Relaxed structures from a DFT study of interstitial H in amorphous Ga2O3

They can include metastable forms and reference structures, such as a clean host or a free molecule. Learned potentials proposed many of the starting structures, and made any amorphous part.

A periodic cell (72 Ga, 1 H and 108 O atoms, charge +1), relaxed in r2SCAN:
181
Lattice="12.9476 0 0 0 12.9476 0 0 0 12.9476" pbc="T T T"
O 11.914 6.19 -0.001
Ga 2.223 1.11 0.127
O 0.27 8.649 0.119
O 10.58 0.512 0.33
O 2.671 7.029 0.333
Ga 2.14 8.789 0.405
O 5.979 11.571 0.379
Ga 9.158 4.803 0.485
Ga 6.441 5.903 0.548
O 4.276 9.579 0.538
Ga 12.344 10.271 0.474
H 0.548 3.156 0.565
O 0.341 4.117 0.568
O 0.429 1.466 0.7
Ga 7.036 2.52 0.884
Ga 6.254 9.685 0.853
O 10.514 3.64 0.993
O 8.191 9.644 0.974
O 3.698 3.812 1.094
O 7.449 4.406 1.086
Ga 3.363 11.091 1.193
Ga 3.598 5.676 1.432
O 9.399 6.365 1.441
O 5.616 1.418 1.466
Ga 10.106 1.899 1.45
Ga 11.194 6.917 1.5
O 6.736 7.455 1.525
O 10.468 8.624 1.611
O 2.743 1.44 1.881
Ga 8.543 7.987 1.898
O 2.017 9.988 1.874
Ga 5.697 12.59 1.902
O 8.391 1.949 2.202
O 12.029 10.75 2.244
Ga 4.259 2.523 2.294
Ga 0.462 4.814 2.315
Ga 0.156 1.61 2.518
O 2.162 5.463 2.618
O 4.027 12.07 2.621
O 5.032 5.962 2.681
O 5.984 9.694 2.699
O 11.289 1.485 2.843
O 12.248 6.181 2.843
Ga 5.418 7.882 3.005
O 3.57 7.993 3.082
Ga 10.617 9.767 3.06
O 7.01 12.242 3.126
O 5.787 3.307 3.198
O 0.962 0.183 3.315
O 0.339 3.263 3.377
Ga 2.868 0.399 3.542
Ga 7.819 0.886 3.564
Ga 0.042 11.562 3.598
O 8.279 8.49 3.696
Ga 2.443 9.364 3.727
O 9.272 10.882 3.686
Ga 6.118 4.969 3.804
Ga 7.4 10.354 3.782
O 3.848 1.935 4.037
Ga 2.59 6.621 3.979
O 7.759 5.657 4.235
O 1.308 7.918 4.155
O 11.366 8.566 4.212
O 10.19 3.756 4.384
Ga 10.626 2.011 4.506
Ga 12.672 7.114 4.496
O 1.378 10.692 4.454
O 9.363 0.683 4.62
O 5.782 7.612 4.825
O 11.647 11.939 4.777
O 6.932 1.666 4.994
Ga 5.305 2.596 5.024
Ga 7.686 7.376 5.085
Ga 0.1 3.579 5.219
O 0.605 5.424 5.175
Ga 9.122 4.865 5.279
O 3.541 9.761 5.324
Ga 9.789 11.745 5.289
O 2.749 0.012 5.436
O 6.567 10.173 5.445
O 3.174 5.88 5.495
O 5.588 4.458 5.552
O 12.033 1.675 5.788
O 9.552 6.766 5.754
Ga 10.589 8.358 5.891
Ga 2.379 11.178 5.989
O 1.675 3.117 6.131
Ga 5.084 8.967 6.067
O 8.075 12.246 6.148
Ga 8.182 1.109 6.313
O 12.143 7.427 6.297
O 9.967 10.012 6.295
Ga 12.194 12.752 6.363
Ga 2.629 1.554 6.515
O 4.426 2.037 6.624
O 11.887 4.124 6.623
Ga 1.971 4.966 6.627
Ga 4.68 5.685 6.563
O 9.533 2.234 6.87
O 7.447 7.536 6.938
O 0.685 11.837 6.937
O 8.442 4.733 7.012
Ga 6.75 11.288 6.979
O 10.54 12.427 7.125
Ga 12.161 5.876 7.258
O 4.685 7.375 7.314
Ga 11.245 2.633 7.448
O 7.191 1.86 7.716
O 3.518 4.729 7.709
Ga 8.96 6.478 7.741
O 5.568 9.875 7.73
O 2.96 11.018 7.799
O 5.548 12.498 7.908
Ga 5.466 1.406 7.985
O 0.883 5.683 8.011
Ga 9.863 10.901 7.955
O 1.922 1.001 8.196
Ga 8.428 3.244 8.165
Ga 7.562 8.908 8.184
O 8.031 10.69 8.304
O 10.752 6.043 8.36
O 9.401 8.305 8.374
Ga 1.644 12.104 8.536
O 12.154 1.707 8.795
Ga 4.525 11.181 8.795
O 10.164 3.384 9.047
Ga 5.098 7.188 9.092
Ga 3.689 3.92 9.32
O 5.481 5.394 9.339
O 4.506 2.219 9.377
O 10.799 10.4 9.446
O 1.723 3.517 9.508
O 8.569 5.894 9.518
O 6.677 8.04 9.536
Ga 0.934 1.863 9.579
O 7.443 3.399 9.793
Ga 0.823 5.122 9.794
Ga 10.31 5.104 9.928
Ga 10.399 8.597 9.884
O 0.677 11.329 9.892
Ga 10.718 1.858 10.1
O 3.219 12.35 10.053
Ga 7.057 5.119 10.245
O 8.97 1.187 10.298
O 11.949 7.937 10.371
O 12.128 4.9 10.549
O 5.25 10.735 10.496
O 4.094 7.734 10.576
Ga 4.163 0.879 10.67
Ga 11.899 11.263 10.686
O 11.164 0.003 10.848
O 6.018 0.507 10.828
Ga 7.275 1.996 10.985
O 3.493 4.629 11.017
O 1.409 6.443 10.963
O 1.045 0.923 11.184
Ga 7.412 7.877 11.194
O 9.063 8.641 11.243
Ga 1.854 11.526 11.379
Ga 4.423 9.366 11.531
Ga 6.452 11.79 11.519
O 11.664 2.466 11.585
Ga 3.218 6.414 11.574
O 9.845 4.736 11.722
O 2.52 9.758 11.707
O 8.315 11.604 11.716
O 7.263 6.152 11.822
Ga 12.834 7.268 11.756
Ga 9.35 0.238 11.886
O 3.501 1.936 12.002
O 6.117 3.134 12.138
O 6.262 8.974 12.085
Ga 12.308 0.767 12.236
O 10.931 10.407 12.224
Ga 4.367 3.626 12.322
Ga 11.651 4.232 12.338
Ga 9.157 10.073 12.426
O 0.151 11.641 12.388
O 8.068 1.523 12.62
O 4.76 5.742 12.853
O 2.801 12.284 12.852

A periodic cell (72 Ga, 1 H and 108 O atoms, charge +1), relaxed in HSE06:
181
Lattice="12.9476 0 0 0 12.9476 0 0 0 12.9476" pbc="T T T"
O 11.918 6.194 0.01
Ga 2.22 1.112 0.133
O 0.276 8.651 0.112
O 10.578 0.527 0.326
O 2.7 7.04 0.325
Ga 2.141 8.789 0.4
O 5.994 11.587 0.378
Ga 9.165 4.801 0.484
Ga 6.456 5.899 0.514
O 4.286 9.608 0.53
Ga 12.344 10.267 0.467
H 0.533 3.158 0.578
O 0.327 4.115 0.588
O 0.429 1.473 0.701
Ga 6.257 9.708 0.844
Ga 7.037 2.514 0.879
O 10.508 3.635 0.985
O 8.189 9.622 0.955
O 3.7 3.809 1.099
O 7.453 4.401 1.053
Ga 3.354 11.094 1.191
Ga 3.605 5.672 1.435
O 9.399 6.36 1.442
O 5.627 1.423 1.493
Ga 10.103 1.901 1.455
Ga 11.189 6.908 1.512
O 6.734 7.42 1.536
O 10.461 8.61 1.626
O 2.744 1.444 1.883
Ga 8.534 7.978 1.898
O 2.026 9.978 1.872
Ga 5.699 12.591 1.906
O 8.39 1.939 2.199
O 12.032 10.737 2.239
Ga 4.262 2.523 2.3
Ga 0.468 4.815 2.33
Ga 0.154 1.61 2.518
O 2.162 5.481 2.616
O 4.025 12.076 2.608
O 4.988 5.973 2.727
O 6.005 9.687 2.685
O 11.289 1.5 2.844
O 12.254 6.18 2.849
Ga 5.426 7.886 3.003
O 3.58 8.015 3.094
Ga 10.621 9.76 3.061
O 7.015 12.242 3.123
O 5.77 3.325 3.217
O 0.961 0.176 3.296
O 0.341 3.259 3.384
Ga 2.867 0.4 3.536
Ga 7.82 0.883 3.565
Ga 0.042 11.558 3.589
O 8.278 8.484 3.694
Ga 2.439 9.363 3.736
O 9.275 10.868 3.695
Ga 6.086 4.982 3.833
Ga 7.403 10.351 3.783
O 3.857 1.922 4.035
Ga 2.631 6.625 3.977
O 1.331 7.903 4.168
O 11.381 8.565 4.211
O 7.737 5.654 4.254
O 10.169 3.741 4.405
Ga 10.623 2.004 4.509
Ga 12.69 7.113 4.494
O 1.374 10.69 4.451
O 9.361 0.68 4.62
O 5.791 7.635 4.823
O 11.648 11.936 4.766
O 6.93 1.662 4.99
Ga 5.303 2.594 5.026
Ga 7.685 7.378 5.085
Ga 0.107 3.567 5.225
O 0.598 5.41 5.193
Ga 9.107 4.865 5.277
O 3.534 9.77 5.329
Ga 9.789 11.741 5.292
O 2.732 0.015 5.428
O 6.566 10.183 5.441
O 3.174 5.878 5.506
O 5.572 4.457 5.575
O 9.556 6.761 5.747
O 12.026 1.663 5.788
Ga 10.599 8.348 5.879
Ga 2.374 11.181 5.988
O 1.679 3.109 6.132
Ga 5.082 8.979 6.064
O 8.078 12.249 6.153
Ga 8.173 1.11 6.313
O 12.145 7.414 6.287
O 9.985 10.001 6.291
Ga 12.195 12.74 6.349
Ga 2.626 1.545 6.517
O 4.422 2.017 6.62
O 11.896 4.103 6.623
Ga 1.966 4.963 6.623
Ga 4.666 5.674 6.599
O 9.527 2.218 6.887
O 7.47 7.538 6.936
O 0.687 11.839 6.933
O 8.45 4.728 7.014
Ga 6.757 11.284 6.98
O 10.549 12.407 7.114
Ga 12.167 5.861 7.239
O 4.687 7.381 7.308
Ga 11.235 2.625 7.446
O 7.182 1.87 7.711
O 3.499 4.716 7.723
Ga 8.981 6.472 7.731
O 5.563 9.886 7.72
O 2.964 11.036 7.797
Ga 9.881 10.885 7.949
O 5.561 12.498 7.915
Ga 5.464 1.402 7.983
O 0.879 5.67 8.011
O 1.905 1 8.197
Ga 8.425 3.243 8.168
Ga 7.598 8.899 8.18
O 10.764 6.025 8.346
O 8.048 10.677 8.285
O 9.425 8.3 8.375
Ga 1.643 12.102 8.535
O 12.14 1.715 8.8
Ga 4.532 11.183 8.789
O 10.158 3.385 9.048
Ga 5.108 7.217 9.085
Ga 3.633 3.882 9.321
O 5.506 5.436 9.297
O 4.486 2.205 9.369
O 10.811 10.403 9.448
O 1.703 3.512 9.535
O 8.588 5.9 9.507
O 6.683 8.073 9.531
Ga 0.916 1.855 9.581
O 7.44 3.409 9.797
Ga 0.813 5.132 9.795
Ga 10.318 5.103 9.924
Ga 10.407 8.606 9.89
O 0.676 11.336 9.891
Ga 10.711 1.868 10.104
O 3.215 12.352 10.062
Ga 7.063 5.143 10.203
O 8.97 1.199 10.308
O 11.938 7.916 10.382
O 5.249 10.745 10.498
O 12.127 4.904 10.554
O 4.099 7.741 10.575
Ga 4.159 0.877 10.674
Ga 11.902 11.277 10.692
O 6.014 0.515 10.828
O 11.159 0.009 10.856
Ga 7.271 2.005 10.989
O 3.527 4.635 11.001
O 1.412 6.436 10.971
O 1.029 0.927 11.184
Ga 7.409 7.896 11.188
O 9.057 8.659 11.229
Ga 1.851 11.526 11.377
Ga 4.423 9.375 11.532
Ga 6.453 11.802 11.516
O 11.658 2.477 11.584
Ga 3.228 6.415 11.565
O 9.854 4.755 11.725
O 2.525 9.764 11.713
O 8.314 11.612 11.721
O 7.252 6.167 11.79
Ga 12.835 7.265 11.763
Ga 9.347 0.247 11.889
O 3.488 1.936 11.999
O 6.102 3.109 12.149
O 6.254 8.971 12.09
Ga 12.302 0.787 12.234
O 10.928 10.405 12.227
Ga 4.363 3.623 12.326
Ga 11.649 4.241 12.341
Ga 9.155 10.079 12.42
O 0.146 11.629 12.376
O 8.063 1.522 12.617
O 4.764 5.725 12.863
O 2.781 12.287 12.857

A periodic cell (72 Ga and 108 O atoms), relaxed in r2SCAN:
180
Lattice="12.9476 0 0 0 12.9476 0 0 0 12.9476" pbc="T T T"
O 0.194 8.583 0.001
Ga 2.131 1.084 0.058
O 10.479 0.413 0.348
O 12.139 5.996 0.269
O 2.611 7.044 0.302
Ga 2.056 8.79 0.301
Ga 12.288 10.206 0.441
O 5.995 11.593 0.398
Ga 9.141 4.812 0.476
Ga 6.424 5.92 0.539
O 4.269 9.621 0.515
O 0.394 0.878 0.73
Ga 7 2.53 0.913
Ga 6.229 9.708 0.858
O 0.164 3.596 0.959
O 10.376 3.579 1.04
O 8.179 9.643 0.979
O 3.72 3.878 1.072
O 7.424 4.426 1.087
Ga 3.313 11.105 1.143
O 5.556 1.418 1.426
Ga 3.57 5.727 1.421
O 9.414 6.378 1.438
Ga 10.043 1.825 1.456
Ga 11.209 6.886 1.592
O 6.747 7.444 1.555
O 10.505 8.62 1.643
O 2.662 1.536 1.803
O 1.955 9.973 1.765
Ga 8.556 7.998 1.909
Ga 5.647 12.605 1.921
Ga 0.178 1.922 2.246
O 8.331 1.9 2.213
Ga 4.218 2.543 2.244
O 12.043 10.786 2.195
Ga 0.407 4.808 2.312
O 2.115 5.524 2.595
O 3.938 12.12 2.569
O 4.996 5.977 2.703
O 5.976 9.702 2.704
O 11.329 1.539 2.774
O 12.223 6.181 2.974
Ga 5.416 7.89 3.008
O 3.563 8.04 3.044
O 5.798 3.294 3.147
Ga 10.666 9.815 3.074
O 6.961 12.248 3.154
O 0.87 0.454 3.359
Ga 2.753 0.487 3.491
O 0.347 3.336 3.513
Ga 0.041 11.775 3.47
Ga 7.82 0.865 3.606
Ga 2.41 9.418 3.648
O 8.273 8.49 3.71
O 9.27 10.897 3.678
Ga 6.132 4.956 3.751
Ga 7.403 10.358 3.779
O 3.82 1.977 3.988
Ga 2.596 6.672 3.951
O 7.757 5.649 4.243
O 1.317 7.975 4.169
O 11.375 8.596 4.229
O 1.437 10.86 4.269
O 10.135 3.698 4.423
Ga 10.718 1.991 4.453
Ga 12.69 7.165 4.549
O 9.392 0.705 4.638
O 11.644 11.914 4.725
O 5.771 7.63 4.835
O 6.933 1.681 5.012
Ga 5.295 2.599 4.984
Ga 7.685 7.365 5.092
Ga 0.14 3.601 5.289
Ga 9.111 4.842 5.302
O 3.52 9.785 5.275
Ga 9.789 11.752 5.299
O 2.764 0.065 5.399
O 0.579 5.495 5.351
O 6.576 10.194 5.447
O 5.576 4.467 5.497
O 3.169 5.916 5.466
O 12.028 1.635 5.835
O 9.57 6.738 5.751
Ga 10.572 8.344 5.886
Ga 2.392 11.227 5.897
Ga 5.072 9.018 6.051
O 1.717 3.162 6.191
O 8.088 12.28 6.16
Ga 8.198 1.149 6.34
O 12.148 7.491 6.345
O 9.919 9.986 6.263
Ga 12.212 12.72 6.309
Ga 2.642 1.576 6.499
Ga 4.705 5.74 6.482
O 4.442 2.046 6.599
O 11.89 4.094 6.641
Ga 2.012 5.012 6.67
O 7.468 7.5 6.943
O 0.709 11.789 6.851
O 9.559 2.181 7.009
O 8.46 4.719 7.048
Ga 6.791 11.295 6.997
O 10.596 12.333 7.137
Ga 12.229 5.865 7.207
O 4.69 7.404 7.292
Ga 11.274 2.616 7.49
O 7.202 1.915 7.731
O 3.585 4.798 7.7
O 5.585 9.896 7.724
O 3.006 11.051 7.724
Ga 9.029 6.439 7.761
O 5.593 12.519 7.916
Ga 5.49 1.428 7.963
Ga 9.927 10.797 7.955
O 1.909 0.985 8.149
O 0.91 5.677 8.07
Ga 8.506 3.253 8.245
Ga 7.581 8.881 8.172
O 10.826 6.006 8.337
O 9.435 8.294 8.35
O 8.08 10.658 8.306
Ga 1.658 12.09 8.45
Ga 4.534 11.215 8.78
O 12.17 1.722 8.857
O 10.229 3.466 9.12
Ga 5.096 7.179 9.066
Ga 3.778 3.967 9.301
O 4.535 2.242 9.36
O 5.514 5.398 9.367
O 10.938 10.238 9.418
O 1.811 3.478 9.474
O 6.667 8.034 9.52
Ga 0.972 1.844 9.566
O 8.652 5.955 9.568
O 7.472 3.432 9.829
Ga 0.886 5.048 9.828
O 0.701 11.329 9.802
Ga 10.337 8.524 9.934
O 3.248 12.363 9.996
Ga 10.71 1.931 10.136
Ga 10.506 5.296 10.067
Ga 7.128 5.164 10.235
O 8.966 1.225 10.302
O 4.09 7.746 10.539
O 5.257 10.742 10.49
Ga 4.152 0.901 10.648
O 12.276 4.751 10.711
O 11.398 7.293 10.661
Ga 11.929 11.239 10.659
O 6.001 0.535 10.836
O 11.135 12.892 10.836
O 1.398 6.477 10.927
Ga 7.249 2.032 11.006
O 3.487 4.664 11.005
O 1.034 0.892 11.157
Ga 7.369 7.887 11.193
O 8.954 8.749 11.186
Ga 1.862 11.516 11.305
Ga 4.42 9.373 11.517
Ga 6.415 11.82 11.53
Ga 3.224 6.448 11.563
O 2.518 9.74 11.637
O 11.597 2.366 11.696
O 8.272 11.628 11.694
O 9.975 4.778 11.797
O 7.292 6.166 11.837
Ga 12.78 7.045 11.823
Ga 9.31 0.251 11.868
O 3.448 1.947 11.965
O 6.077 3.156 12.147
O 6.225 8.953 12.107
Ga 12.249 0.673 12.237
O 10.883 10.348 12.194
Ga 4.32 3.611 12.299
O 0.15 11.457 12.255
Ga 9.106 10.116 12.423
O 8.036 1.554 12.626
Ga 11.727 4.051 12.562
O 2.821 12.28 12.765
O 4.74 5.856 12.853

A periodic cell (72 Ga and 108 O atoms), relaxed in HSE06:
180
Lattice="12.9476 0 0 0 12.9476 0 0 0 12.9476" pbc="T T T"
O 0.2 8.583 0.003
Ga 2.138 1.08 0.063
O 10.483 0.434 0.34
O 12.126 6.01 0.264
O 2.649 7.053 0.298
Ga 2.055 8.784 0.302
Ga 12.293 10.206 0.437
O 6.016 11.609 0.394
Ga 9.146 4.813 0.475
Ga 6.438 5.916 0.513
O 4.288 9.65 0.507
O 0.396 0.911 0.715
Ga 6.237 9.73 0.847
Ga 7.007 2.522 0.898
O 0.148 3.613 0.974
O 10.371 3.574 1.026
O 8.18 9.62 0.96
O 3.718 3.868 1.077
O 7.427 4.418 1.053
Ga 3.309 11.105 1.141
Ga 3.577 5.716 1.424
O 9.412 6.371 1.445
O 5.574 1.424 1.454
Ga 10.04 1.828 1.456
Ga 11.203 6.877 1.601
O 6.745 7.41 1.569
O 10.495 8.605 1.659
O 2.68 1.527 1.8
O 1.97 9.961 1.765
Ga 8.548 7.989 1.912
Ga 5.651 12.605 1.921
Ga 0.164 1.925 2.246
O 8.33 1.891 2.206
O 12.046 10.773 2.194
Ga 4.226 2.541 2.252
Ga 0.416 4.807 2.332
O 2.117 5.538 2.595
O 3.942 12.122 2.558
O 4.956 5.988 2.743
O 6 9.696 2.689
O 11.322 1.555 2.778
O 12.232 6.183 2.975
Ga 5.422 7.896 3.005
O 3.573 8.059 3.058
Ga 10.669 9.805 3.074
O 6.967 12.248 3.148
O 5.78 3.314 3.171
O 0.872 0.438 3.325
Ga 2.752 0.488 3.482
O 0.351 3.33 3.52
Ga 0.04 11.767 3.468
Ga 7.818 0.864 3.604
O 8.272 8.486 3.709
Ga 2.407 9.415 3.66
O 9.273 10.883 3.687
Ga 6.1 4.972 3.782
Ga 7.405 10.357 3.782
Ga 2.632 6.673 3.95
O 3.826 1.964 3.986
O 1.337 7.96 4.181
O 11.388 8.594 4.228
O 7.734 5.65 4.262
O 1.43 10.854 4.272
O 10.121 3.692 4.446
Ga 10.707 1.989 4.457
Ga 12.706 7.164 4.548
O 9.385 0.703 4.637
O 11.643 11.918 4.717
O 5.778 7.654 4.831
O 6.929 1.675 5.007
Ga 5.292 2.597 4.986
Ga 7.679 7.37 5.092
Ga 0.144 3.595 5.295
Ga 9.098 4.85 5.3
O 3.515 9.794 5.282
Ga 9.788 11.748 5.302
O 2.739 0.069 5.391
O 0.574 5.484 5.361
O 6.573 10.205 5.444
O 5.559 4.466 5.522
O 3.166 5.915 5.479
O 9.57 6.737 5.746
O 12.016 1.628 5.834
Ga 10.58 8.336 5.875
Ga 2.386 11.232 5.897
Ga 5.069 9.028 6.049
O 1.717 3.157 6.195
O 8.091 12.281 6.166
Ga 8.188 1.148 6.338
O 12.148 7.477 6.335
O 9.937 9.978 6.263
Ga 12.207 12.715 6.301
Ga 2.636 1.569 6.5
Ga 4.688 5.727 6.518
O 4.436 2.028 6.595
O 11.898 4.082 6.646
Ga 2.002 5.011 6.67
O 7.486 7.507 6.94
O 0.706 11.796 6.852
O 9.548 2.171 7.019
O 8.466 4.719 7.048
Ga 6.792 11.292 6.996
O 10.598 12.32 7.126
Ga 12.229 5.858 7.202
O 4.698 7.403 7.292
Ga 11.262 2.612 7.484
O 7.191 1.923 7.722
O 3.563 4.789 7.718
O 5.575 9.907 7.715
O 3.005 11.068 7.723
Ga 9.041 6.437 7.755
O 5.6 12.519 7.921
Ga 5.486 1.424 7.96
Ga 9.936 10.789 7.951
O 0.903 5.671 8.073
O 1.895 0.984 8.151
Ga 8.498 3.254 8.242
Ga 7.607 8.874 8.171
O 10.83 6 8.332
O 8.089 10.648 8.287
O 9.449 8.292 8.353
Ga 1.653 12.089 8.452
Ga 4.537 11.217 8.776
O 12.155 1.732 8.857
O 10.218 3.469 9.116
Ga 5.106 7.195 9.066
Ga 3.727 3.934 9.305
O 5.531 5.424 9.343
O 4.517 2.229 9.351
O 10.939 10.248 9.423
O 1.79 3.478 9.496
O 6.673 8.058 9.517
Ga 0.954 1.841 9.563
O 8.66 5.955 9.558
O 7.47 3.436 9.831
Ga 0.873 5.059 9.831
O 0.703 11.329 9.805
Ga 10.347 8.532 9.933
O 3.25 12.359 10.002
Ga 10.704 1.945 10.136
Ga 10.501 5.289 10.061
Ga 7.129 5.176 10.208
O 8.972 1.231 10.308
O 4.097 7.747 10.544
O 5.257 10.747 10.494
Ga 4.151 0.896 10.649
O 11.422 7.314 10.645
O 12.268 4.764 10.711
Ga 11.932 11.246 10.664
O 6 0.538 10.831
O 11.14 12.896 10.844
O 1.402 6.465 10.943
Ga 7.247 2.032 11.004
O 3.511 4.661 10.998
O 1.023 0.897 11.149
Ga 7.372 7.899 11.187
O 8.96 8.752 11.18
Ga 1.863 11.505 11.306
Ga 4.425 9.377 11.521
Ga 6.422 11.827 11.523
Ga 3.234 6.443 11.559
O 2.526 9.737 11.648
O 11.596 2.385 11.685
O 8.277 11.63 11.696
O 9.979 4.796 11.799
O 7.283 6.175 11.812
Ga 12.777 7.05 11.824
Ga 9.315 0.254 11.867
O 3.444 1.943 11.961
O 6.224 8.946 12.111
Ga 12.252 0.701 12.224
O 6.067 3.13 12.152
O 10.885 10.348 12.2
Ga 4.319 3.605 12.305
O 0.154 11.447 12.251
Ga 9.11 10.114 12.417
O 8.034 1.547 12.617
Ga 11.724 4.064 12.565
O 2.807 12.276 12.767
O 4.747 5.824 12.862

A periodic cell (72 Ga, 1 H and 108 O atoms, charge +1), relaxed in r2SCAN:
181
Lattice="12.9476 0 0 0 12.9476 0 0 0 12.9476" pbc="T T T"
Ga 2.074 1.022 0.074
O 10.393 0.441 0.152
O 12.066 5.985 0.235
O 2.546 6.996 0.335
Ga 2.003 8.741 0.314
O 6.059 11.543 0.434
Ga 9.101 4.805 0.488
Ga 6.359 6.021 0.531
O 4.297 9.587 0.532
Ga 12.262 10.167 0.459
O 0.309 0.899 0.671
Ga 6.243 9.655 0.901
O 8.199 9.65 1.019
O 0.264 3.605 1.062
O 10.449 3.71 1.091
O 3.616 3.856 1.094
Ga 9.926 1.894 1.239
Ga 6.931 2.773 1.172
O 7.402 4.651 1.206
Ga 3.316 11.054 1.159
O 5.58 1.352 1.34
O 9.422 6.422 1.364
Ga 3.523 5.701 1.454
O 6.699 7.548 1.532
Ga 11.218 6.882 1.616
O 10.537 8.628 1.651
O 2.668 1.47 1.795
O 1.941 9.93 1.765
Ga 8.562 7.998 1.915
Ga 5.657 12.576 1.931
O 8.308 1.858 2.192
Ga 4.233 2.47 2.163
O 12.034 10.769 2.202
Ga 0.098 1.879 2.25
Ga 0.421 4.734 2.517
O 11.212 1.538 2.617
O 3.94 12.08 2.571
O 2.114 5.485 2.686
O 4.996 5.988 2.682
O 5.958 9.72 2.751
O 5.907 3.287 2.857
O 12.225 6.163 2.993
Ga 5.396 7.905 3.031
O 3.543 8.032 3.062
Ga 10.663 9.808 3.105
O 6.945 12.247 3.205
O 0.858 0.418 3.3
Ga 2.757 0.465 3.467
Ga 0.031 11.75 3.469
Ga 7.839 0.843 3.616
O 0.257 3.238 3.612
Ga 6.159 4.904 3.633
O 8.26 8.461 3.713
Ga 2.379 9.395 3.665
O 9.256 10.891 3.7
Ga 7.396 10.357 3.805
O 3.935 1.941 3.93
Ga 2.598 6.683 3.978
O 1.287 7.945 4.207
O 11.343 8.561 4.246
Ga 10.732 1.979 4.34
O 7.744 5.598 4.258
O 1.429 10.846 4.275
O 10.273 3.717 4.589
Ga 12.655 7.135 4.587
O 9.393 0.734 4.676
O 11.633 11.872 4.722
O 5.753 7.607 4.846
O 6.984 1.771 4.987
Ga 5.292 2.539 5.042
Ga 7.671 7.332 5.086
O 5.477 4.415 5.338
Ga 9.099 4.817 5.325
O 3.515 9.768 5.283
Ga 9.786 11.75 5.316
O 2.774 0.061 5.361
Ga 0.027 3.349 5.45
O 0.393 5.36 5.461
O 3.074 5.898 5.502
O 6.593 10.179 5.483
O 12.07 1.586 5.646
O 9.553 6.705 5.758
Ga 10.562 8.322 5.919
Ga 2.401 11.224 5.885
Ga 5.072 9.008 6.061
O 1.745 3.093 6.167
O 8.075 12.316 6.176
O 9.91 9.977 6.263
Ga 12.216 12.752 6.271
Ga 8.224 1.186 6.353
Ga 4.663 5.699 6.416
O 12.131 7.469 6.376
Ga 2.658 1.532 6.504
O 4.457 1.976 6.626
Ga 1.971 4.923 6.689
O 0.728 11.838 6.839
O 7.463 7.486 6.935
O 12.064 3.874 7.022
Ga 6.809 11.295 7.02
O 8.418 4.692 7.076
O 10.615 12.326 7.134
O 9.558 2.151 7.178
Ga 12.267 5.784 7.178
O 4.69 7.353 7.272
O 7.153 1.966 7.71
O 3.615 4.704 7.651
Ga 9.019 6.426 7.744
O 5.589 9.882 7.736
O 3.034 11.068 7.711
Ga 11.122 2.664 7.943
Ga 9.959 10.781 7.948
Ga 5.482 1.401 8.025
O 5.637 12.505 8.003
O 0.954 5.716 8.088
Ga 7.58 8.877 8.146
O 2.009 0.964 8.183
Ga 8.414 3.253 8.3
O 10.822 5.953 8.285
O 9.447 8.289 8.318
O 8.106 10.649 8.314
Ga 1.674 12.079 8.44
O 12.276 1.476 8.81
Ga 4.543 11.191 8.795
Ga 5.092 7.153 9.045
O 10.11 3.496 9.327
Ga 3.86 3.989 9.301
H 11.782 0.872 9.434
O 4.573 2.229 9.437
O 1.812 3.491 9.443
O 5.514 5.361 9.359
O 10.973 10.214 9.423
O 6.658 8.029 9.493
Ga 1.08 1.841 9.564
O 8.643 6.013 9.567
Ga 0.899 5.059 9.824
O 0.767 11.28 9.792
Ga 10.314 8.533 9.91
O 7.481 3.431 9.977
O 3.257 12.343 10.04
Ga 10.556 5.459 10.077
Ga 7.134 5.198 10.244
O 8.777 1.292 10.536
O 5.246 10.729 10.506
O 4.13 7.708 10.555
Ga 4.151 0.869 10.72
O 11.337 7.258 10.655
Ga 12.03 11.149 10.672
O 11.239 12.828 10.678
O 12.29 4.816 10.775
O 1.404 6.5 10.918
O 3.46 4.661 10.994
O 5.988 0.544 11.061
Ga 9.736 2.862 11.109
O 0.95 0.945 11.152
Ga 7.367 7.905 11.158
O 8.975 8.72 11.199
Ga 7.115 2.088 11.276
Ga 1.913 11.406 11.313
Ga 4.447 9.333 11.541
Ga 9.544 12.92 11.528
Ga 3.217 6.446 11.587
O 8.286 11.556 11.621
Ga 6.415 11.756 11.566
O 9.774 4.696 11.682
O 2.541 9.649 11.653
O 11.456 2.51 11.77
O 7.232 6.202 11.828
Ga 12.77 7.003 11.8
O 3.355 1.931 11.968
Ga 12.187 0.823 12.125
O 6.274 8.999 12.094
O 10.859 10.406 12.213
O 0.21 11.315 12.235
O 5.97 3.183 12.32
Ga 4.199 3.596 12.324
Ga 9.103 10.069 12.453
O 8.394 2.518 12.697
Ga 11.898 4.094 12.733
O 2.805 12.234 12.776
O 4.678 5.853 12.871
O 0.145 8.528 12.941
